Relaxed structures: C2/m Sb2AsS2(20-1) on F-43m GaAs(100)

3 cells of Sb2AsS2(20-1) on 8 of GaAs(100), with [010] along [001]; the film is strained by −1.2% and −4.5% in the plane and +1.5% along its normal. The learned potential PET-MAD placed the film on the substrate, for up to three pairs of terminations. DFT then relaxed up to 6 Å on each side of the interface, with the rest of the substrate held and the rest of the film rigid, and the same atoms of each slab alone.

The interface (94 As, 64 Ga, 60 S and 60 Sb atoms), relaxed in r2SCAN+rVV10:
278
Lattice="-7.9899 -7.9899 0 3.9949 -11.9848 0 0 0 61.44" pbc="T T F"
Ga -3.994 -11.986 6.862
Ga 0.001 -7.991 6.862
Ga -3.994 -3.996 6.862
Ga 0.001 -0.001 6.862
As -4.001 -17.689 6.957
As -3.998 -14.272 6.956
As -0.006 -13.694 6.957
As -0.003 -10.277 6.956
As -4.001 -9.699 6.957
As -3.998 -6.282 6.956
As -0.006 -5.704 6.957
As -0.003 -2.287 6.956
Ga -2.001 -17.979 8.464
Ga -2.002 -13.984 8.463
Ga 1.994 -13.984 8.464
Ga -5.997 -9.989 8.463
Ga -2.001 -9.989 8.464
Ga 1.993 -9.989 8.463
Ga -2.002 -5.994 8.463
Ga 1.994 -5.995 8.464
As -1.996 -15.983 9.911
As -5.991 -11.989 9.911
As -2 -11.988 9.912
As 1.999 -11.989 9.911
As -5.995 -7.993 9.912
As -1.996 -7.994 9.911
As 1.995 -7.993 9.912
As -2 -3.998 9.912
Ga -3.995 -15.98 11.319
Ga -3.995 -11.985 11.319
Ga 0 -11.985 11.319
Ga -3.995 -7.99 11.319
Ga 0 -7.99 11.319
Ga -3.995 -3.995 11.319
Ga 0 -3.995 11.319
Ga 0 0 11.319
As -3.995 -17.977 12.732
As -3.995 -13.982 12.732
As 0 -13.982 12.732
As -3.995 -9.987 12.732
As 0 -9.987 12.732
As -3.995 -5.992 12.732
As 0 -5.992 12.732
As 0 -1.998 12.732
Ga -1.998 -13.982 14.144
Ga -5.992 -9.987 14.144
Ga -1.998 -9.987 14.144
Ga 1.998 -9.987 14.144
Ga -5.992 -5.992 14.144
Ga -1.998 -5.992 14.144
Ga 1.998 -5.992 14.144
Ga -1.998 -1.998 14.144
As -1.997 -15.98 15.557
As -5.992 -11.985 15.557
As -1.998 -11.985 15.557
As 1.997 -11.985 15.557
As -5.992 -7.99 15.557
As -1.998 -7.99 15.557
As 1.998 -7.99 15.557
As -1.998 -3.995 15.557
Ga -3.995 -15.98 16.969
Ga -3.995 -11.985 16.969
Ga 0 -11.985 16.969
Ga -3.995 -7.99 16.969
Ga 0 -7.99 16.969
Ga -3.995 -3.995 16.969
Ga 0 -3.995 16.969
Ga 0 0 16.969
As -3.995 -17.977 18.381
As -3.995 -13.982 18.381
As 0 -13.982 18.381
As -3.995 -9.987 18.381
As 0 -9.987 18.381
As -3.995 -5.992 18.381
As 0 -5.992 18.381
As 0 -1.998 18.381
Ga -1.998 -13.982 19.794
Ga -5.992 -9.987 19.794
Ga -1.998 -9.987 19.794
Ga 1.998 -9.987 19.794
Ga -5.992 -5.992 19.794
Ga -1.998 -5.992 19.794
Ga 1.997 -5.992 19.794
Ga -1.997 -1.997 19.794
As -1.997 -15.98 21.206
As -5.992 -11.985 21.206
As -1.998 -11.985 21.206
As 1.997 -11.985 21.206
As -5.992 -7.99 21.206
As -1.998 -7.99 21.206
As 1.998 -7.99 21.206
As -1.998 -3.995 21.206
Ga -4.003 -15.975 22.63
Ga -0.002 -15.973 22.592
Ga -4.004 -11.99 22.643
Ga 3.993 -11.984 22.626
Ga 0.004 -11.933 22.601
Ga -4.002 -8.041 22.602
Ga 0.01 -7.994 22.631
Ga 0.01 -3.977 22.629
As -4 -6.016 23.942
As -4.057 -17.976 24.042
As -0.013 -13.945 23.955
As 0.085 -5.983 24.023
As -4.019 -13.992 24.068
As -4.021 -9.998 24.076
As 0.027 -9.977 24.073
As 0.008 -1.982 24.065
Ga -1.978 -6.06 25.288
Ga -5.998 -6.039 25.333
Ga -1.966 -13.825 25.388
Ga 1.941 -13.831 25.383
Ga -1.992 -10.006 25.464
Ga -5.971 -13.995 25.586
Ga -6.01 -10.013 25.552
Ga 1.991 -9.966 25.583
As -2.171 -3.987 26.608
As -1.954 -15.956 26.684
As -1.686 -7.949 26.804
As -2.278 -11.972 26.926
As -6.155 -7.9 26.93
As 2.123 -12.014 27.002
As -5.863 -11.988 27.059
As 1.847 -7.985 27.102
Ga -3.878 -7.721 27.629
Ga -0.114 -12.128 27.935
Ga -0.148 -4.013 27.863
Ga -3.94 -16.196 28.081
Sb -4.076 -4.654 28.429
As 0.159 -14.212 29.562
Sb -1.199 -2.029 29.647
S -0.742 -5.468 29.738
Sb -3.358 -10.927 29.816
Sb -0.532 -8.213 29.764
S -3.361 -8.208 29.923
Sb -6.551 -7.617 29.896
As -2.512 -16.937 29.974
S -3.228 -13.67 30.012
Sb -5.842 -13.637 29.982
As 2.769 -11.402 29.981
S -0.54 -10.918 30.048
S -5.978 -10.854 30.063
S 2.055 -8.286 30.39
S -3.521 -5.351 31.94
As -0.148 -14.17 32.035
S -0.862 -2.637 32.01
S -0.845 -8.002 32.242
S -3.397 -10.742 32.307
Sb -1.054 -5.233 32.3
As -2.887 -16.676 32.371
S -6.036 -13.421 32.406
As 2.57 -11.39 32.438
S -6.169 -7.982 32.383
Sb -2.781 -14.04 32.459
Sb -0.051 -11.547 32.505
Sb -6.024 -10.712 32.524
Sb -3.551 -7.801 32.497
Sb 2.476 -8.748 32.799
Sb -5.406 -6.092 35.192
Sb -2.743 -3.429 35.192
Sb -0.079 -0.766 35.192
Sb -4.673 -12.181 35.442
Sb -2.01 -9.518 35.442
Sb 0.654 -6.854 35.442
As -4.059 -18.098 35.455
As -1.396 -15.435 35.455
As 1.267 -12.772 35.455
S -4.755 -9.411 35.475
S -2.092 -6.748 35.475
S 0.572 -4.085 35.475
S -4.67 -14.816 35.744
S -2.007 -12.153 35.744
S 0.657 -9.49 35.744
S -4.952 -6.542 37.619
S -2.288 -3.878 37.619
S 0.375 -1.215 37.619
As -4.228 -17.91 37.9
As -1.565 -15.247 37.9
As 1.098 -12.583 37.9
S -4.87 -11.953 37.885
S -2.207 -9.29 37.885
Sb -4.955 -9.185 37.919
S 0.456 -6.626 37.885
Sb -2.291 -6.522 37.919
Sb 0.372 -3.859 37.919
Sb -4.213 -15.268 38.17
Sb -1.55 -12.605 38.17
Sb 1.113 -9.941 38.17
Sb -6.816 -7.345 40.707
Sb -4.153 -4.682 40.707
Sb -1.49 -2.019 40.707
As -2.806 -16.688 40.97
As -0.143 -14.025 40.97
Sb -6.083 -13.434 40.957
As 2.52 -11.362 40.97
Sb -3.42 -10.771 40.957
S -6.165 -10.664 40.99
Sb -0.757 -8.107 40.957
S -3.502 -8.001 40.99
S -0.838 -5.338 40.99
S -3.417 -13.406 41.26
S -0.754 -10.743 41.26
S 1.91 -8.079 41.26
S -6.362 -7.795 43.134
S -3.699 -5.132 43.134
S -1.036 -2.468 43.134
As -2.975 -16.5 43.415
As -0.312 -13.836 43.415
As 2.351 -11.173 43.415
S -3.617 -10.543 43.401
Sb -6.365 -10.438 43.434
S -0.954 -7.879 43.401
Sb -3.702 -7.775 43.434
S 1.709 -5.216 43.401
Sb -1.038 -5.112 43.434
Sb -2.96 -13.858 43.686
Sb -0.297 -11.194 43.686
Sb 2.366 -8.531 43.686
Sb -5.563 -5.935 46.222
Sb -2.9 -3.272 46.222
Sb -0.236 -0.608 46.222
As -4.216 -17.941 46.485
As -1.553 -15.278 46.485
As 1.11 -12.615 46.485
Sb -4.83 -12.024 46.473
Sb -2.167 -9.36 46.473
S -4.912 -9.254 46.506
Sb 0.496 -6.697 46.473
S -2.249 -6.591 46.506
S 0.415 -3.927 46.506
S -4.827 -14.659 46.775
S -2.164 -11.996 46.775
S 0.499 -9.332 46.775
S -5.109 -6.385 48.649
S -2.446 -3.721 48.649
S 0.217 -1.058 48.649
As -4.386 -17.753 48.93
As -1.722 -15.089 48.93
As 0.941 -12.426 48.93
S -5.027 -11.796 48.916
S -2.364 -9.132 48.916
Sb -5.112 -9.028 48.949
S 0.299 -6.469 48.916
Sb -2.449 -6.365 48.949
Sb 0.215 -3.701 48.949
Sb -4.371 -15.111 49.201
Sb -1.707 -12.447 49.201
Sb 0.956 -9.784 49.201
Sb -7.002 -7.155 51.752
Sb -4.339 -4.492 51.752
Sb -1.676 -1.828 51.752
As -2.99 -16.494 51.994
As -0.327 -13.831 51.994
As 2.337 -11.168 51.994
Sb -3.633 -10.529 51.973
S -6.382 -10.439 52.013
Sb -0.97 -7.865 51.973
S -3.719 -7.776 52.013
Sb 1.693 -5.202 51.973
S -1.056 -5.113 52.013
S -3.634 -13.191 52.253
S -0.971 -10.527 52.253
S 1.693 -7.864 52.253
S -6.56 -7.602 54.167
S -3.897 -4.938 54.167
S -1.233 -2.275 54.167
As -3.192 -16.296 54.413
As -0.529 -13.633 54.413
As 2.134 -10.969 54.413
S -3.825 -10.339 54.401
S -1.161 -7.676 54.401
S 1.502 -5.013 54.401
Sb -6.573 -10.255 54.463
Sb -3.909 -7.592 54.463
Sb -1.246 -4.929 54.463
Sb -3.168 -13.655 54.634
Sb -0.505 -10.992 54.634
Sb 2.159 -8.328 54.634

The strained slab of C2/m Sb2AsS2(20-1) alone (30 As, 60 S and 60 Sb atoms), relaxed in r2SCAN+rVV10:
150
Lattice="-7.9899 -7.9899 0 3.9949 -11.9848 0 0 0 38.4" pbc="T T F"
Sb -6.623 -7.514 6.74
Sb -3.96 -4.851 6.741
Sb -1.296 -2.187 6.74
Sb -5.864 -13.601 6.916
Sb -3.2 -10.938 6.915
Sb -0.538 -8.275 6.916
As -2.607 -16.859 6.961
As 0.058 -14.195 6.962
As 2.72 -11.532 6.961
S -5.949 -10.853 6.985
S -3.287 -8.189 6.985
S -0.623 -5.526 6.986
S -3.216 -13.583 7.245
S -0.553 -10.92 7.245
S 2.11 -8.256 7.245
S -6.149 -7.993 9.111
S -3.486 -5.329 9.113
S -0.823 -2.666 9.112
S -6.066 -13.4 9.348
S -3.403 -10.737 9.348
S -0.739 -8.074 9.349
As -2.781 -16.682 9.383
As -0.118 -14.019 9.384
As 2.546 -11.356 9.383
Sb -6.15 -10.653 9.412
Sb -3.486 -7.989 9.412
Sb -0.823 -5.326 9.412
Sb -2.756 -14.046 9.658
Sb -0.092 -11.383 9.657
Sb 2.571 -8.719 9.657
Sb -5.405 -6.072 12.197
Sb -2.742 -3.409 12.197
Sb -0.079 -0.745 12.197
Sb -4.672 -12.16 12.447
Sb -2.009 -9.497 12.447
Sb 0.654 -6.834 12.447
As -4.059 -18.078 12.46
As -1.395 -15.415 12.46
As 1.268 -12.751 12.46
S -4.754 -9.391 12.48
S -2.091 -6.727 12.48
S 0.572 -4.064 12.48
S -4.669 -14.796 12.749
S -2.006 -12.132 12.749
S 0.657 -9.469 12.749
S -4.951 -6.521 14.624
S -2.288 -3.858 14.624
S 0.375 -1.195 14.624
As -4.228 -17.889 14.905
As -1.564 -15.226 14.905
As 1.099 -12.563 14.905
S -4.87 -11.932 14.891
S -2.206 -9.269 14.891
Sb -4.954 -9.165 14.924
S 0.457 -6.606 14.891
Sb -2.291 -6.502 14.924
Sb 0.372 -3.838 14.924
Sb -4.213 -15.248 15.176
Sb -1.549 -12.584 15.176
Sb 1.114 -9.921 15.176
Sb -6.815 -7.325 17.712
Sb -4.152 -4.662 17.712
Sb -1.489 -1.998 17.712
As -2.805 -16.668 17.975
As -0.142 -14.004 17.975
Sb -6.083 -13.413 17.963
As 2.521 -11.341 17.975
Sb -3.419 -10.75 17.963
S -6.164 -10.644 17.996
Sb -0.756 -8.087 17.963
S -3.501 -7.98 17.996
S -0.838 -5.317 17.996
S -3.416 -13.385 18.265
S -0.753 -10.722 18.265
S 1.91 -8.059 18.265
S -6.362 -7.774 20.139
S -3.698 -5.111 20.139
S -1.035 -2.448 20.139
As -2.975 -16.479 20.42
As -0.311 -13.816 20.42
As 2.352 -11.152 20.42
S -3.617 -10.522 20.406
Sb -6.364 -10.418 20.439
S -0.953 -7.859 20.406
Sb -3.701 -7.755 20.439
S 1.71 -5.195 20.406
Sb -1.038 -5.091 20.439
Sb -2.96 -13.837 20.691
Sb -0.296 -11.174 20.691
Sb 2.367 -8.511 20.691
Sb -5.562 -5.914 23.228
Sb -2.899 -3.251 23.228
Sb -0.236 -0.588 23.228
As -4.216 -17.921 23.491
As -1.553 -15.257 23.491
As 1.111 -12.594 23.491
Sb -4.83 -12.003 23.478
Sb -2.166 -9.34 23.478
S -4.911 -9.233 23.511
Sb 0.497 -6.676 23.478
S -2.248 -6.57 23.511
S 0.415 -3.907 23.511
S -4.827 -14.638 23.78
S -2.163 -11.975 23.78
S 0.5 -9.312 23.78
S -5.109 -6.364 25.654
S -2.445 -3.701 25.654
S 0.218 -1.037 25.654
As -4.385 -17.732 25.936
As -1.722 -15.069 25.936
As 0.942 -12.405 25.936
S -5.027 -11.775 25.921
S -2.364 -9.112 25.921
S 0.3 -6.448 25.921
Sb -5.111 -9.008 25.955
Sb -2.448 -6.344 25.955
Sb 0.215 -3.681 25.955
Sb -4.37 -15.09 26.206
Sb -1.707 -12.427 26.206
Sb 0.957 -9.764 26.206
Sb -7.002 -7.134 28.757
Sb -4.338 -4.471 28.757
Sb -1.675 -1.808 28.757
As -2.989 -16.474 29
As -0.326 -13.811 29
As 2.337 -11.147 29
Sb -3.633 -10.508 28.978
S -6.382 -10.419 29.018
S -3.718 -7.756 29.018
Sb -0.97 -7.845 28.978
Sb 1.694 -5.182 28.978
S -1.055 -5.092 29.018
S -3.633 -13.17 29.259
S -0.97 -10.507 29.259
S 1.693 -7.844 29.259
S -6.559 -7.581 31.172
S -3.896 -4.918 31.172
S -1.233 -2.255 31.172
As -3.192 -16.275 31.418
As -0.528 -13.612 31.418
As 2.135 -10.949 31.418
S -3.824 -10.319 31.407
S -1.161 -7.655 31.407
S 1.502 -4.992 31.407
Sb -6.572 -10.235 31.468
Sb -3.909 -7.572 31.468
Sb -1.246 -4.908 31.468
Sb -3.168 -13.634 31.639
Sb -0.504 -10.971 31.639
Sb 2.159 -8.308 31.639

The interface (94 As, 64 Ga, 60 S and 60 Sb atoms), relaxed in r2SCAN+rVV10:
278
Lattice="-7.9899 -7.9899 0 3.9949 -11.9848 0 0 0 64" pbc="T T F"
As -3.993 -14.003 6.606
As 0.002 -10.008 6.606
As -3.993 -6.013 6.606
As 0.002 -2.018 6.606
Ga -5.493 -13.985 8.391
Ga -2.501 -13.986 8.398
Ga -6.496 -9.991 8.398
Ga -1.498 -9.99 8.391
Ga 1.494 -9.991 8.398
Ga -5.493 -5.996 8.391
Ga -2.501 -5.996 8.398
Ga -1.498 -2.001 8.391
As -1.997 -15.984 9.719
As -5.992 -11.989 9.719
As -1.999 -11.986 9.718
As 1.998 -11.989 9.719
As -5.993 -7.991 9.718
As -1.997 -7.994 9.719
As 1.996 -7.991 9.718
As -1.998 -3.996 9.718
Ga -3.996 -16.001 11.15
Ga -0.001 -12.006 11.15
Ga -3.996 -8.011 11.15
Ga -0.001 -4.016 11.15
Ga -3.995 -19.953 11.151
Ga 0 -15.958 11.151
Ga -3.995 -11.963 11.151
Ga 0 -7.968 11.151
As -3.995 -17.977 12.566
As -3.995 -13.982 12.566
As 0 -13.982 12.566
As -3.995 -9.987 12.566
As 0 -9.987 12.566
As -3.995 -5.992 12.566
As 0 -5.992 12.566
As 0 -1.998 12.566
Ga -1.998 -13.982 13.978
Ga -5.992 -9.987 13.978
Ga -1.998 -9.987 13.978
Ga 1.998 -9.987 13.978
Ga -5.992 -5.992 13.978
Ga -1.998 -5.992 13.978
Ga 1.998 -5.992 13.978
Ga -1.998 -1.998 13.978
As -1.997 -15.98 15.39
As -5.992 -11.985 15.39
As -1.998 -11.985 15.39
As 1.997 -11.985 15.39
As -5.992 -7.99 15.39
As -1.998 -7.99 15.39
As 1.998 -7.99 15.39
As -1.998 -3.995 15.39
Ga -3.995 -15.98 16.803
Ga -3.995 -11.985 16.803
Ga 0 -11.985 16.803
Ga -3.995 -7.99 16.803
Ga 0 -7.99 16.803
Ga -3.995 -3.995 16.803
Ga 0 -3.995 16.803
Ga 0 0 16.803
As -3.995 -17.977 18.215
As -3.995 -13.982 18.215
As 0 -13.982 18.215
As -3.995 -9.987 18.215
As 0 -9.987 18.215
As -3.995 -5.992 18.215
As 0 -5.992 18.215
As 0 -1.998 18.215
Ga -1.998 -13.982 19.628
Ga -5.992 -9.987 19.628
Ga -1.998 -9.987 19.628
Ga 1.998 -9.987 19.628
Ga -5.992 -5.992 19.628
Ga -1.998 -5.992 19.628
Ga 1.997 -5.992 19.628
Ga -1.997 -1.997 19.628
As -1.997 -15.98 21.04
As -5.992 -11.985 21.04
As -1.998 -11.985 21.04
As 1.997 -11.985 21.04
As -5.992 -7.99 21.04
As -1.998 -7.99 21.04
As 1.998 -7.99 21.04
As -1.998 -3.995 21.04
Ga -3.995 -15.98 22.453
Ga -3.995 -11.985 22.453
Ga 0 -11.985 22.453
Ga -3.995 -7.99 22.453
Ga 0 -7.99 22.453
Ga -3.995 -3.995 22.453
Ga 0 -3.995 22.453
Ga 0 0 22.453
As -3.991 -13.98 23.837
As -4.001 -17.963 23.883
As -0.033 -13.976 23.883
As -4 -9.992 23.896
As 0.007 -9.989 23.861
As -3.979 -5.993 23.857
As -0.03 -6.001 23.867
As -0.005 -1.992 23.859
Ga -5.988 -13.976 25.212
Ga -1.969 -17.944 25.262
Ga -2.048 -13.969 25.31
Ga 1.991 -13.966 25.259
Ga -6.025 -9.962 25.304
Ga -1.972 -10.009 25.291
Ga 1.978 -9.98 25.305
Ga -2.02 -6.026 25.317
As -1.986 -15.962 26.749
As -5.995 -12.018 26.669
As 2.006 -11.988 26.711
As -5.963 -7.924 26.706
As 2.025 -7.93 26.691
As -2.006 -3.983 26.666
As -2.003 -11.988 26.783
As -1.95 -8.053 26.759
Ga -3.973 -19.501 28.04
Ga -3.997 -16.481 28.036
Ga 0.037 -15.482 28.039
Ga -4.048 -11.505 28.048
Ga -0.012 -4.415 27.999
Ga 0.031 -12.503 28.059
Ga -3.978 -8.435 28.059
Ga 0.068 -7.442 28.052
As -4.834 -9.961 29.645
As -0.559 -5.911 29.716
As -4.502 -17.986 29.75
As 0.655 -14.006 29.75
Sb -3.638 -10.694 32.412
Sb -0.991 -8.041 32.43
Sb 1.683 -5.4 32.403
Sb -2.911 -16.811 32.611
Sb 2.412 -11.466 32.627
As -6.3 -10.727 32.627
As -3.644 -8.039 32.625
Sb -0.265 -14.107 32.705
S -2.976 -13.993 32.667
S -0.34 -11.373 32.683
S 2.343 -8.712 32.677
As -0.956 -5.389 32.702
S -6.902 -7.453 32.899
S -4.217 -4.78 32.913
S -1.583 -2.133 32.951
S -5.841 -13.829 34.817
S -0.521 -8.498 34.804
S -3.184 -11.15 34.895
S -3.09 -16.584 35.066
Sb -3.203 -13.791 35.114
S 2.246 -11.257 35.064
Sb -0.555 -11.16 35.13
As -6.458 -10.544 35.055
Sb 2.166 -8.512 35.114
As -3.801 -7.876 35.053
As -1.129 -5.22 35.135
S -0.444 -13.896 35.174
Sb -6.444 -7.898 35.317
Sb -3.777 -5.235 35.333
Sb -1.107 -2.577 35.361
Sb -5.104 -11.906 37.916
Sb -2.441 -9.242 37.916
Sb 0.223 -6.579 37.916
Sb -4.371 -17.994 38.166
Sb -1.708 -15.331 38.166
S -4.453 -15.225 38.199
Sb 0.956 -12.668 38.166
S -1.79 -12.561 38.199
S 0.874 -9.898 38.199
As -5.089 -9.264 38.179
As -2.426 -6.6 38.179
As 0.238 -3.937 38.179
S -5.699 -5.981 38.468
S -3.036 -3.318 38.468
S -0.373 -0.655 38.468
S -4.65 -12.355 40.343
S -1.987 -9.692 40.343
S 0.677 -7.029 40.343
S -4.568 -17.766 40.609
S -1.905 -15.103 40.609
Sb -4.653 -14.999 40.643
S 0.758 -12.44 40.609
Sb -1.989 -12.335 40.643
Sb 0.674 -9.672 40.643
As -5.258 -9.075 40.624
As -2.595 -6.412 40.624
As 0.069 -3.748 40.624
Sb -5.243 -6.433 40.894
Sb -2.58 -3.77 40.894
Sb 0.084 -1.107 40.894
Sb -3.851 -10.495 43.431
Sb -1.188 -7.832 43.431
Sb 1.476 -5.169 43.431
Sb -3.118 -16.584 43.681
Sb -0.455 -13.921 43.681
S -3.2 -13.814 43.714
Sb 2.209 -11.257 43.681
S -0.537 -11.151 43.714
As -6.499 -10.517 43.694
S 2.127 -8.488 43.714
As -3.836 -7.853 43.694
As -1.173 -5.19 43.694
S -7.11 -7.234 43.983
S -4.447 -4.571 43.983
S -1.783 -1.908 43.983
S -6.06 -13.608 45.858
S -3.397 -10.945 45.858
S -0.734 -8.282 45.858
S -3.315 -16.356 46.124
S -0.652 -13.693 46.124
S 2.011 -11.029 46.124
As -6.668 -10.328 46.139
As -4.005 -7.665 46.139
As -1.342 -5.002 46.139
Sb -3.4 -13.588 46.158
Sb -0.736 -10.925 46.158
Sb 1.927 -8.262 46.158
Sb -6.653 -7.686 46.41
Sb -3.99 -5.023 46.41
Sb -1.327 -2.36 46.41
Sb -5.261 -11.748 48.946
Sb -2.598 -9.085 48.946
Sb 0.065 -6.422 48.946
Sb -4.528 -17.837 49.197
Sb -1.865 -15.174 49.197
S -4.61 -15.067 49.23
Sb 0.798 -12.51 49.197
S -1.947 -12.404 49.23
S 0.716 -9.741 49.23
As -5.246 -9.106 49.209
As -2.583 -6.443 49.209
As 0.081 -3.78 49.209
S -1.862 -17.809 49.499
S 0.801 -15.146 49.499
S 3.465 -12.482 49.499
S -4.807 -12.198 51.373
S -2.144 -9.535 51.373
S 0.519 -6.871 51.373
S -4.726 -17.609 51.64
S -2.062 -14.945 51.64
S 0.601 -12.282 51.64
Sb -4.81 -14.841 51.673
Sb -2.147 -12.178 51.673
Sb 0.517 -9.515 51.673
As -5.415 -8.918 51.654
As -2.752 -6.255 51.654
As -0.089 -3.591 51.654
Sb -5.4 -6.276 51.925
Sb -2.737 -3.613 51.925
Sb -0.074 -0.949 51.925
Sb -4.037 -10.305 54.475
Sb -1.374 -7.642 54.475
Sb 1.29 -4.978 54.475
Sb -3.332 -16.342 54.697
Sb -0.668 -13.679 54.697
S -3.417 -13.589 54.737
Sb 1.995 -11.015 54.697
S -0.754 -10.926 54.737
As -6.683 -10.323 54.718
S 1.91 -8.263 54.737
As -4.02 -7.66 54.718
As -1.356 -4.996 54.718
S -3.332 -19.004 54.977
S -0.669 -16.341 54.977
S 1.995 -13.678 54.977
S -3.595 -10.752 56.891
S -0.931 -8.088 56.891
S 1.732 -5.425 56.891
S -3.523 -16.153 57.125
S -0.859 -13.489 57.125
S 1.804 -10.826 57.125
As -6.885 -10.124 57.136
As -4.222 -7.461 57.136
As -1.559 -4.798 57.136
Sb -3.607 -13.405 57.187
Sb -0.944 -10.742 57.187
Sb 1.719 -8.079 57.187
Sb -6.861 -7.483 57.358
Sb -4.198 -4.82 57.358
Sb -1.534 -2.157 57.358
